Relaxed crystal structures

FeCo2Ga4 (I4/mmm), relaxed in r2SCAN:
{"group": "I4/mmm", "cell": {"a": 5.677, "c": 5.766}, "sites": [["Fe", "2a", 0, 0, 0], ["Co", "4c", 0, 0.5, 0], ["Ga", "8f", 0.25, 0.25, 0.25]]}

Nb4CoGa (P4/mcc), relaxed in r2SCAN:
{"group": "P4/mcc", "cell": {"a": 6.223, "c": 5.058}, "sites": [["Co", "2a", 0, 0, 0.25], ["Ga", "2c", 0.5, 0.5, 0.25], ["Nb", "8m", 0.145, 0.6687, 0]]}

Nb4CoGa (P4/nbm), relaxed in r2SCAN:
{"group": "P4/nbm", "origin": 2, "cell": {"a": 6.238, "c": 5.049}, "sites": [["Co", "2a", 0.25, 0.25, 0], ["Ga", "2b", 0.25, 0.25, 0.5], ["Nb", "8m", 0.0929, 0.9071, 0.2401]]}

Nb4FeGa (P4/mcc), relaxed in r2SCAN:
{"group": "P4/mcc", "cell": {"a": 6.285, "c": 5.046}, "sites": [["Fe", "2a", 0, 0, 0.25], ["Ga", "2c", 0.5, 0.5, 0.25], ["Nb", "8m", 0.148, 0.6661, 0]]}

Nb5CoGa2 (I4/mcm), relaxed in r2SCAN:
{"group": "I4/mcm", "cell": {"a": 10.309, "c": 4.925}, "sites": [["Co", "4a", 0, 0, 0.25], ["Nb", "4b", 0, 0.5, 0.25], ["Ga", "8h", 0.1646, 0.6646, 0], ["Nb", "16k", 0.0751, 0.2101, 0]]}

Nb6CoGa3 (Amm2), relaxed in r2SCAN:
{"group": "Amm2", "cell": {"a": 3.474, "b": 9.713, "c": 9.773}, "sites": [["Co", "2a", 0, 0, 0.125], ["Ga", "2a", 0, 0, 0.8738], ["Ga", "4d", 0, 0.1257, 0.4948], ["Nb", "4e", 0.5, 0.1708, -0.0014], ["Nb", "2b", 0.5, 0, 0.6731], ["Nb", "2b", 0.5, 0, 0.3092], ["Nb", "4d", 0, 0.2469, 0.2441]]}

Ti4CoGa (P4/mcc), no spin, relaxed in r2SCAN:
{"group": "P4/mcc", "cell": {"a": 6.081, "c": 5.085}, "sites": [["Co", "2a", 0, 0, 0.25], ["Ga", "2c", 0.5, 0.5, 0.25], ["Ti", "8m", 0.1457, 0.6766, 0]]}

Nb4CoGa (P4/mcc), relaxed in revTPSS:
{"group": "P4/mcc", "cell": {"a": 6.195, "c": 5.026}, "sites": [["Co", "2a", 0, 0, 0.25], ["Ga", "2c", 0.5, 0.5, 0.25], ["Nb", "8m", 0.1455, 0.6682, 0]]}

Nb4CoGa (Cmmm), relaxed in r2SCAN:
{"group": "Cmmm", "cell": {"a": 13.739, "b": 13.864, "c": 5.086}, "sites": [["Ga", "2a", 0, 0, 0], ["Co", "2c", 0.5, 0, 0.5], ["Co", "8p", 0.408, 0.3382, 0], ["Ga", "8q", 0.1599, 0.4049, 0.5], ["Nb", "4g", 0.3972, 0, 0], ["Nb", "4j", 0, 0.1046, 0.5], ["Nb", "8p", 0.2929, 0.1693, 0], ["Nb", "8q", 0.3336, 0.2981, 0.5], ["Nb", "8o", 0.1791, 0, 0.2482], ["Nb", "8n", 0, 0.3169, 0.2467]]}

Nb4CoGa (Pm), relaxed in r2SCAN:
{"group": "Pm", "cell": {"a": 9.757, "b": 5.072, "c": 9.781, "beta": 90.3}, "sites": [["Ga", "1a", 0, 0, 0], ["Co", "1a", 0.0692, 0, 0.7457], ["Co", "1a", 0.747, 0, 0.0694], ["Co", "1a", 0.9302, 0, 0.2548], ["Co", "1a", 0.2533, 0, 0.9311], ["Nb", "1a", 0.3982, 0, 0.3955], ["Nb", "1a", 0.6109, 0, 0.6038], ["Nb", "1a", 0.1213, 0, 0.4631], ["Nb", "1a", 0.4621, 0, 0.1224], ["Nb", "1a", 0.8709, 0, 0.5385], ["Nb", "1a", 0.5384, 0, 0.8754], ["Ga", "1b", 0.5092, 0.5, 0.5015], ["Co", "1b", 0.7647, 0.5, 0.5677], ["Ga", "1b", 0.5733, 0.5, 0.7563], ["Ga", "1b", 0.2407, 0.5, 0.4339], ["Ga", "1b", 0.4339, 0.5, 0.2387], ["Nb", "1b", 0.8955, 0.5, 0.1065], ["Nb", "1b", 0.1044, 0.5, 0.8952], ["Nb", "1b", 0.0332, 0.5, 0.6303], ["Nb", "1b", 0.6328, 0.5, 0.0352], ["Nb", "1b", 0.9601, 0.5, 0.373], ["Nb", "1b", 0.3701, 0.5, 0.9601], ["Nb", "2c", 0.1792, 0.2475, 0.1796], ["Nb", "2c", 0.821, 0.2493, 0.819], ["Nb", "2c", 0.6851, 0.2465, 0.3156], ["Nb", "2c", 0.3151, 0.2456, 0.686]]}
